Relaxed surfaces of HgSePt (F-43m)

Miller indices refer to the conventional cell with roughly a = 6.2 Å. A slab's termination, or an adsorbate's site, needn't be the most stable one. Unless it was free, the lattice is the bulk crystal's, which may come from another functional.

A (111) slab (8 Hg, 8 Pt and 8 Se atoms), relaxed in r2SCAN+rVV10 with the first 10 atoms held:
24
Lattice="4.4736 0 0 0 7.7486 0 0 0 28.8308" pbc="T T F"
Se 0 0 12.589
Se 2.237 3.874 12.589
Pt 0 2.583 13.502
Pt 2.237 6.457 13.502
Hg 2.237 1.291 14.415
Hg 0 5.166 14.415
Se 0 2.583 16.242
Se 2.237 6.457 16.242
Pt 2.237 1.291 17.155
Pt 0 5.166 17.155
Se 0 3.827 7.855
Hg 0 6.212 8.595
Se 2.237 1.11 9.187
Pt 2.237 3.58 9.171
Pt 0 0.562 10.133
Hg 2.237 6.022 10.644
Hg 0 3.263 10.825
Hg 2.237 3.707 18.274
Hg 0 0.884 18.702
Se 0 5.996 19.492
Pt 2.237 5.527 20.301
Hg 2.237 0.411 20.873
Pt 0 2.352 21.036
Se 2.237 3.264 21.342

A (111) slab (4 Hg, 4 Pt and 4 Se atoms), relaxed in r2SCAN+rVV10 with the first 6 atoms held:
12
Lattice="4.4736 0 0 -2.2368 3.8743 0 0 0 27.0045" pbc="T T F"
Se 2.237 1.291 10.763
Pt 0 0 11.676
Hg 0 2.583 12.589
Se 0 0 14.415
Pt 0 2.583 15.329
Hg 2.237 1.291 16.242
Se 0 2.583 7.316
Pt 2.237 1.291 7.884
Hg 0 0 8.92
Se 0 2.583 18.068
Pt 2.237 1.291 18.954
Hg 0 0 20.039

A (211) slab (20 Hg, 20 Pt and 20 Se atoms), relaxed in r2SCAN+rVV10 with the first 18 atoms held:
60
Lattice="4.4736 0 0 0 21.9162 0 0 0 27.1343" pbc="T T F"
Hg 2.237 0 12.276
Se 2.237 5.479 12.276
Pt 2.237 8.219 12.276
Hg 2.237 10.958 12.276
Se 2.237 16.437 12.276
Pt 2.237 19.177 12.276
Se 0 1.826 13.567
Pt 0 4.566 13.567
Hg 0 7.305 13.567
Se 0 12.784 13.567
Pt 0 15.524 13.567
Hg 0 18.264 13.567
Pt 2.237 0.913 14.859
Hg 2.237 3.653 14.859
Se 2.237 9.132 14.859
Pt 2.237 11.871 14.859
Hg 2.237 14.611 14.859
Se 2.237 20.09 14.859
Se 0 5.632 6.189
Hg 2.237 2.606 6.927
Pt 2.237 5.254 6.922
Se 2.237 19.829 6.966
Pt 2.237 0.109 7.899
Se 0 16.35 7.918
Pt 0 18.825 7.878
Pt 0 6.452 8.459
Pt 2.237 15.754 8.927
Hg 0 21.243 9.07
Hg 2.237 5.433 9.596
Hg 2.237 18.447 9.652
Se 2.237 1.715 9.81
Se 2.237 13.421 9.957
Hg 0 10.364 10.293
Se 0 7.853 10.446
Hg 0 15.624 10.723
Hg 0 3.992 10.754
Pt 0 1.289 11.031
Pt 0 12.849 11.056
Se 0 20.095 11.521
Hg 0 10.544 15.728
Pt 0 19.497 16.023
Se 0 5.667 16.139
Se 0 15.995 16.117
Hg 0 0.341 16.331
Hg 2.237 17.735 16.576
Pt 0 8.011 16.834
Pt 2.237 5.184 17.208
Se 2.237 12.666 17.329
Pt 2.237 15.11 17.863
Se 2.237 2.899 18.121
Pt 0 12.018 18.103
Hg 2.237 7.742 18.333
Pt 0 1.932 18.443
Se 0 19.759 18.522
Se 0 9.635 18.722
Hg 2.237 0.005 18.827
Pt 2.237 19.054 19.025
Hg 0 14.601 19.192
Hg 0 5.632 19.48
Se 2.237 16.749 19.717
